Relaxed structures from a DFT study of the aqueous equilibrium [Ru(C2H7O7P2)(H2O)5]²⁺ ⇌ [Ru(C2H6O7P2)(H2O)4]⁺ + H2O + H⁺; ligand, in any protonation state: 1-hydroxyethane-1,1-diphosphonate

They can include metastable forms and fragments. Learned potentials proposed many of the starting structures.

A dissolved species (2 C, 17 H, 12 O, 2 P and 1 Ru atoms, charge +2, doublet), relaxed in B3LYP-D4 in a continuum of water:
34
pbc="F F F"
Ru 2.03 -0.427 -0.213
O 0.163 -0.692 -0.866
P -1.056 -1.201 -0.067
O -2.085 -1.804 -1.111
O -0.734 -2.213 0.978
C -1.871 0.299 0.68
C -3.321 0.001 1.065
O -1.101 0.695 1.825
P -1.741 1.75 -0.453
O -2.296 1.124 -1.788
O -2.866 2.783 -0.038
O -0.396 2.371 -0.503
H -3.935 -0.186 0.175
H -3.739 0.853 1.617
H -3.353 -0.891 1.709
O 1.517 0.391 1.617
O 1.986 1.453 -0.984
O 2.644 -1.142 -2.077
O 1.959 -2.288 0.675
O 4.016 -0.262 0.332
H -2.362 -1.194 -1.821
H -1.391 0.187 2.602
H -2.348 1.704 -2.571
H -2.602 3.46 0.613
H 0.541 0.574 1.736
H 1.779 -0.169 2.369
H 1.068 1.856 -0.861
H 2.23 1.531 -1.923
H 1.899 -1.419 -2.64
H 3.246 -1.906 -2.037
H 2.28 -3.031 0.134
H 1.011 -2.483 0.916
H 4.617 0.169 -0.302
H 4.211 0.109 1.211

A dissolved species (2 C, 15 H, 11 O, 2 P and 1 Ru atoms, charge +2, doublet), relaxed in B3LYP-D4 in a continuum of water:
31
pbc="F F F"
Ru -1.515 -0.436 -0.505
O 1.532 2.011 2.779
P 1.279 0.545 2.265
O 2.656 -0.122 2.617
O 0.068 -0.103 2.829
C 1.236 0.576 0.413
C 2.295 1.513 -0.157
O -0.101 1.028 0.028
P 1.413 -1.166 -0.216
O -0.024 -1.729 -0.178
O 2.455 -1.889 0.552
O 1.69 -1.042 -1.78
H 2.23 1.524 -1.254
H 3.298 1.173 0.134
H 2.144 2.532 0.227
O -3.033 0.92 -0.839
O -0.959 -0.272 -2.48
O -2.055 -0.524 1.433
O -2.864 -1.962 -0.916
H -2.598 -1.284 1.705
H -2.787 1.764 -1.258
H -1.43 -0.86 -3.098
H -2.433 -2.797 -1.177
H 2.83 -0.925 2.058
H 0.001 -0.4 -2.637
H 2.596 -0.814 -2.056
H -1.276 -0.411 2.069
H -3.841 0.603 -1.28
H -0.037 1.766 -0.605
H 0.733 2.543 2.95
H -3.504 -1.761 -1.623

A dissolved species (2 C, 17 H, 12 O, 2 P and 1 Ru atoms, charge +2, doublet), relaxed in B3LYP-D4 in a continuum of water:
34
pbc="F F F"
Ru -0.616 -1.907 -0.574
O -1.11 0.074 -0.461
P -0.367 1.26 -1.081
O -1.39 2.468 -1.212
O 0.272 0.992 -2.403
C 0.91 1.786 0.168
C 1.402 3.209 -0.093
O 1.997 0.846 0.103
P 0.255 1.587 1.882
O -1.081 2.416 1.775
O 1.158 2.47 2.838
O 0.142 0.186 2.355
H 0.598 3.939 0.066
H 2.238 3.444 0.581
H 1.749 3.29 -1.134
O -0.215 -3.969 -0.601
O -0.208 -1.649 -2.578
O 1.352 -1.667 -0.178
O -2.579 -2.214 -1.04
O -0.998 -1.975 1.428
H 0.501 -2.209 -2.941
H -0.196 -4.367 -1.489
H -3.082 -2.843 -0.493
H -0.639 -2.744 1.903
H 1.704 -2.231 0.533
H 2.602 1.099 -0.616
H 1.933 2.018 3.22
H 0.047 -0.695 -2.736
H -3.123 -1.413 -1.15
H -0.61 -1.145 1.853
H -1.826 2.728 -0.378
H -0.841 -4.506 -0.084
H -1.653 2.448 2.564
H 1.674 -0.726 -0.029

A dissolved species (2 C, 15 H, 11 O, 2 P and 1 Ru atoms, charge +2, doublet), relaxed in B3LYP-D4 in a continuum of water:
31
pbc="F F F"
Ru -1.522 -0.45 -0.515
O 1.686 1.981 2.624
P 1.402 0.506 2.15
O 2.783 -0.167 2.471
O 0.204 -0.117 2.771
C 1.281 0.504 0.301
C 2.317 1.421 -0.337
O -0.069 0.975 -0.007
P 1.43 -1.255 -0.308
O -0.027 -1.756 -0.421
O 2.34 -2.016 0.589
O 1.922 -1.194 -1.813
H 2.187 1.423 -1.428
H 3.331 1.067 -0.103
H 2.205 2.445 0.047
O -3.056 0.923 -0.631
O -1.143 -0.137 -2.502
O -1.917 -0.705 1.444
O -2.907 -1.949 -0.938
H -2.334 -1.548 1.693
H -3.954 0.605 -0.422
H -0.676 0.683 -2.744
H -2.522 -2.715 -1.4
H 2.884 -1.01 1.949
H -1.887 -0.249 -3.121
H 2.885 -1.117 -1.942
H -1.121 -0.529 2.046
H -2.928 1.761 -0.151
H -0.036 1.746 -0.603
H 0.898 2.53 2.792
H -3.656 -1.657 -1.489

A dissolved species (2 C, 15 H, 11 O, 2 P and 1 Ru atoms, charge +2, doublet), relaxed in B3LYP-D4 in a continuum of water:
31
pbc="F F F"
Ru -0.66 -0.358 -1.602
O -1.53 -0.424 0.286
P -0.93 -0.344 1.665
O -0.637 -1.724 2.344
O -1.917 0.306 2.691
C 0.67 0.571 1.584
C 1.291 0.751 2.969
O 0.459 1.825 0.931
P 1.744 -0.477 0.489
O 1.229 -0.304 -0.954
O 3.207 0.12 0.531
O 1.733 -1.857 1.051
H 1.466 -0.218 3.455
H 2.248 1.28 2.873
H 0.615 1.346 3.602
O 0.118 -0.329 -3.539
O -0.721 1.667 -1.472
O -0.634 -2.4 -1.66
O -2.569 -0.398 -2.359
H 1.019 0.039 -3.587
H -3.275 -0.044 -1.789
H -0.279 2.155 -2.19
H -0.164 -2.811 -2.407
H 0.148 2.486 1.574
H 0.222 -2.103 2.004
H 3.348 0.942 0.026
H -0.309 1.945 -0.607
H -0.334 -2.846 -0.846
H -0.412 0.179 -4.179
H -2.432 1.071 2.371
H -2.713 -0.046 -3.256

A dissolved species (2 C, 15 H, 11 O, 2 P and 1 Ru atoms, charge +2, doublet), relaxed in B3LYP-D4 in a continuum of water:
31
pbc="F F F"
Ru -1.726 -0.046 -0.302
O -0.405 1.407 -0.677
P 1.12 1.286 -0.871
O 1.602 0.719 -2.16
O 1.726 2.729 -0.65
C 1.757 0.184 0.483
C 3.279 0.268 0.601
O 1.111 0.555 1.703
P 1.198 -1.506 -0.008
O -0.308 -1.546 -0.042
O 1.787 -2.606 0.936
O 1.902 -1.847 -1.363
H 3.767 0 -0.345
H 3.565 1.292 0.874
H 3.626 -0.422 1.385
O -3.229 1.38 -0.571
O -1.56 0.372 1.679
O -1.833 -0.491 -2.291
O -3.154 -1.467 0.092
H -3.994 -1.172 0.488
H -2.89 2.293 -0.586
H -2.715 -0.506 -2.705
H -2.04 1.162 1.985
H -3.92 1.365 0.116
H 1.901 -1.051 -1.964
H 1.606 0.197 2.46
H 1.311 -2.761 1.773
H -2.859 -2.254 0.585
H 1.32 3.264 0.057
H -1.35 -1.283 -2.59
H -0.596 0.485 1.908

A dissolved species (2 C, 15 H, 11 O, 2 P and 1 Ru atoms, charge +2, doublet), relaxed in B3LYP-D4 in a continuum of water:
31
pbc="F F F"
Ru -0.581 -0.361 -1.626
O -1.413 -0.45 0.224
P -0.821 -0.36 1.617
O -0.508 -1.742 2.271
O -1.844 0.257 2.623
C 0.754 0.594 1.551
C 1.358 0.778 2.943
O 0.509 1.846 0.907
P 1.854 -0.427 0.451
O 1.36 -0.221 -0.982
O 3.316 0.174 0.544
O 1.842 -1.812 1.007
H 1.557 -0.189 3.421
H 2.301 1.334 2.856
H 0.663 1.35 3.577
O 0.164 -0.283 -3.534
O -0.615 1.666 -1.527
O -0.464 -2.398 -1.69
O -2.522 -0.504 -2.399
H 0.939 0.291 -3.669
H -3.222 -0.279 -1.759
H -0.269 1.958 -0.64
H -0.14 -2.834 -0.881
H 0.174 2.491 1.554
H 0.37 -2.086 1.929
H 3.467 0.999 0.047
H -1.465 2.109 -1.698
H -1.256 -2.881 -1.991
H -0.466 -0.094 -4.252
H -2.356 1.028 2.311
H -2.687 0.049 -3.183

A dissolved species (2 C, 17 H, 12 O, 2 P and 1 Ru atoms, charge +2, doublet), relaxed in B3LYP-D4 in a continuum of water:
34
pbc="F F F"
Ru 1.795 0.105 -0.976
O -0.181 0.107 -1.189
P -1.256 1.064 -0.634
O -2.511 0.967 -1.595
O -0.818 2.478 -0.456
C -1.791 0.299 0.97
C -3.039 0.986 1.525
O -0.698 0.379 1.898
P -2.117 -1.49 0.656
O -2.925 -2.054 1.891
O -2.868 -1.666 -0.603
O -0.726 -2.248 0.608
H -3.288 0.566 2.51
H -3.897 0.851 0.853
H -2.846 2.064 1.635
O 3.854 0.013 -0.845
O 1.702 -0.229 1.026
O 1.658 -1.949 -1.345
O 1.831 2.165 -0.649
O 1.964 0.474 -2.986
H 0.817 0.006 1.443
H 0.893 2.487 -0.525
H 2.073 1.406 -3.251
H 4.252 -0.865 -0.711
H 0.878 -2.309 -0.877
H -0.7 1.252 2.329
H 1.902 -1.147 1.282
H -0.205 -2.267 1.433
H 2.42 -2.473 -1.04
H 4.282 0.619 -0.214
H 2.621 -0.049 -3.479
H -2.892 0.059 -1.607
H -2.5 -2.014 2.768
H 2.318 2.415 0.155

A dissolved species (2 C, 15 H, 11 O, 2 P and 1 Ru atoms, charge +2, doublet), relaxed in B3LYP-D4 in a continuum of water:
31
pbc="F F F"
Ru -1.071 -0.032 1.424
O -1.523 0.671 -0.405
P -0.853 0.55 -1.775
O -1.277 1.53 -2.797
O -1.082 -0.976 -2.201
C 0.985 0.623 -1.486
C 1.75 0.643 -2.808
O 1.204 1.811 -0.72
P 1.481 -0.816 -0.449
O 0.481 -1.076 0.659
O 2.909 -0.43 0.049
O 1.695 -2.113 -1.304
H 1.514 -0.242 -3.414
H 2.834 0.662 -2.619
H 1.468 1.545 -3.368
O -2.279 -1.715 1.131
O 0.052 1.697 1.721
O -0.593 -0.745 3.296
O -2.68 0.969 2.165
H -3.243 0.518 2.821
H 2.14 2.073 -0.774
H -2.664 -1.737 0.236
H -0.334 -0.089 3.968
H 0.548 1.92 0.89
H 3.379 -1.057 0.632
H -2.532 1.881 2.473
H -1.223 -1.356 3.717
H 0.721 1.613 2.422
H -0.893 -1.177 -3.135
H 0.886 -2.588 -1.575
H -1.799 -2.557 1.227

A dissolved species (2 C, 17 H, 12 O, 2 P and 1 Ru atoms, charge +2, doublet), relaxed in B3LYP-D4 in a continuum of water:
34
pbc="F F F"
Ru 2.046 -0.06 -0.289
O 0.298 0.578 -0.989
P -0.748 1.509 -0.34
O -1.526 2.228 -1.52
O -0.199 2.5 0.627
C -1.985 0.366 0.445
C -3.235 1.124 0.89
O -1.359 -0.305 1.549
P -2.41 -0.943 -0.783
O -3.727 -1.662 -0.293
O -2.571 -0.371 -2.133
O -1.248 -2.031 -0.738
H -3.915 0.443 1.422
H -3.764 1.555 0.029
H -2.946 1.942 1.568
O 3.894 -0.746 0.338
O 1.233 -0.741 1.448
O 1.551 -1.836 -1.263
O 2.423 1.783 0.615
O 2.908 0.574 -2.038
H 0.23 -0.688 1.496
H 1.543 2.218 0.787
H 3.828 0.891 -1.989
H 4.064 -1.701 0.251
H 0.579 -1.974 -1.202
H -1.5 0.208 2.363
H 1.567 -0.278 2.237
H -1.235 -2.627 0.034
H 1.964 -2.634 -0.889
H 4.189 -0.483 1.228
H 2.85 -0.036 -2.795
H -1.976 1.584 -2.111
H -3.705 -2.115 0.571
H 2.883 1.727 1.471

A dissolved species (2 C, 17 H, 12 O, 2 P and 1 Ru atoms, charge +2, doublet), relaxed in B3LYP-D4 in a continuum of water:
34
pbc="F F F"
Ru 2.048 -0.074 -0.291
O 0.296 0.526 -1.013
P -0.748 1.487 -0.403
O -1.528 2.153 -1.611
O -0.196 2.519 0.518
C -1.983 0.377 0.432
C -3.23 1.155 0.853
O -1.353 -0.251 1.559
P -2.411 -0.979 -0.744
O -3.742 -1.659 -0.237
O -2.553 -0.468 -2.12
O -1.262 -2.075 -0.639
H -3.908 0.496 1.413
H -3.761 1.553 -0.022
H -2.935 1.997 1.498
O 3.899 -0.724 0.367
O 1.243 -0.661 1.483
O 1.546 -1.901 -1.163
O 2.429 1.821 0.498
O 2.904 0.467 -2.073
H 0.239 -0.619 1.525
H 1.55 2.259 0.665
H 3.817 0.806 -2.041
H 4.203 -0.387 1.229
H 0.573 -2.034 -1.096
H -1.507 0.281 2.358
H 1.566 -0.147 2.245
H -1.26 -2.63 0.164
H 1.957 -2.679 -0.749
H 4.057 -1.684 0.363
H 2.86 -0.186 -2.795
H -1.975 1.482 -2.175
H -3.749 -2.043 0.66
H 2.913 1.822 1.341

A dissolved species with 12 outer waters (2 C, 41 H, 24 O, 2 P and 1 Ru atoms, charge +2, doublet), relaxed in B3LYP-D4 in a continuum of water:
70
pbc="F F F"
Ru 1.205 0.114 -0.023
O -0.623 -0.345 -0.751
P -1.734 -1.183 -0.097
O -2.726 -1.626 -1.229
O -1.215 -2.349 0.702
C -2.736 -0.06 0.988
C -4.11 -0.667 1.279
O -2.011 0.175 2.205
P -2.88 1.63 0.227
O -3.374 1.453 -1.23
O -4.097 2.317 0.936
O -1.605 2.4 0.386
H -4.73 -0.704 0.374
H -4.624 -0.061 2.038
H -3.994 -1.691 1.665
O 0.59 0.595 1.89
O 0.835 2.063 -0.508
O 1.876 -0.275 -1.976
O 1.429 -1.827 0.563
O 3.135 0.532 0.6
H -2.385 -1.569 -2.186
H -1.952 -0.65 2.74
H -2.689 1.404 -2.038
H -3.941 2.633 1.902
H -0.398 0.555 2.013
H 0.959 -0.008 2.592
H -0.101 2.261 -0.207
H 0.855 2.22 -1.498
H 1.447 -1.095 -2.348
H 2.855 -0.444 -1.981
H 2.194 -2.379 0.259
H 0.571 -2.315 0.623
H 3.791 0.326 -0.11
H 3.412 -0.042 1.374
O -1.123 -2.193 3.377
H -1.15 -2.442 2.419
H -1.569 -2.905 3.859
O 4.456 -0.663 -1.442
H 5.275 -0.604 -1.956
H 4.459 -1.532 -0.974
O -1.76 -1.422 -3.619
H -2.209 -1.894 -4.338
H -0.866 -1.834 -3.52
O 1.358 -1.144 3.784
H 0.507 -1.649 3.736
H 1.392 -0.769 4.678
O 3.794 -1.22 2.492
H 4.496 -1.017 3.13
H 2.965 -1.316 3.017
O 3.882 -2.775 0.192
H 4.038 -2.39 1.085
H 4.202 -3.689 0.228
O -3.654 3.162 3.319
H -2.665 3.261 3.307
H -3.838 2.478 3.983
O 0.673 -2.462 -2.947
H 1.192 -2.966 -3.595
H 0.504 -3.083 -2.219
O 0.749 2.026 -3.122
H 1.269 1.198 -3.093
H 1.182 2.629 -3.775
O -1.91 1.315 -3.243
H -0.975 1.629 -3.179
H -1.842 0.358 -3.467
O 1.828 3.778 -4.911
H 1.9 3.418 -5.81
H 2.727 4.073 -4.695
O -0.983 3.426 2.858
H -0.416 2.784 3.312
H -1.117 3.045 1.958

A dissolved species with 12 outer waters (2 C, 39 H, 23 O, 2 P and 1 Ru atoms, charge +2, doublet), relaxed in B3LYP-D4 in a continuum of water:
67
pbc="F F F"
Ru -0.446 -0.359 -1.15
O -0.284 -0.721 0.894
P 0.374 0.036 2.025
O 1.049 -0.912 3.053
O -0.632 0.871 2.863
C 1.626 1.222 1.34
C 2.625 1.658 2.413
O 0.909 2.347 0.802
P 2.499 0.441 -0.101
O 1.458 0.285 -1.224
O 3.529 1.528 -0.618
O 3.246 -0.776 0.322
H 3.248 0.813 2.734
H 3.275 2.446 2.007
H 2.098 2.056 3.292
O -0.536 -0.043 -3.216
O -1.097 1.547 -0.737
O 0.144 -2.261 -1.492
O -2.397 -0.981 -1.178
H -0.09 0.817 -3.447
H -2.878 -1.041 -0.3
H -1.431 2.111 -1.497
H -0.362 -2.716 -2.228
H 0.581 2.938 1.539
H 1.614 -1.694 2.654
H 3.091 2.304 -1.073
H -0.396 2.037 -0.225
H 0.171 -2.863 -0.688
H -1.475 0.061 -3.502
H -1.534 1.115 2.356
H -2.945 -0.5 -1.845
O 4.318 -3.988 3.325
H 4.174 -3.944 4.284
H 4.384 -4.936 3.131
O -0.041 3.847 2.795
H -0.772 4.424 2.523
H -0.463 3.128 3.295
O -3.509 -1.212 1.196
H -2.956 -1.917 1.637
H -4.427 -1.519 1.233
O 0.509 2.394 -3.718
H 1.08 2.776 -3.009
H 0.947 2.592 -4.559
O 0.218 -3.777 0.669
H 0.306 -4.727 0.495
H 1.047 -3.507 1.141
O 1.975 3.457 -1.617
H 2.286 4.373 -1.693
H 1.451 3.416 -0.792
O -2.722 1.363 1.592
H -2.344 1.533 0.704
H -3.12 0.46 1.512
O -3.217 0.472 -3.288
H -3.921 0.387 -3.947
H -3.028 1.433 -3.19
O -1.917 -3.063 2.32
H -2.37 -3.885 2.562
H -1.177 -3.34 1.729
O -1.999 2.893 -2.811
H -2.274 3.816 -2.703
H -1.15 2.905 -3.317
O 2.376 -2.721 1.915
H 3.084 -3.191 2.425
H 2.816 -2.106 1.271
O -1.197 -3.361 -3.493
H -2.106 -3.573 -3.226
H -1.297 -2.668 -4.166
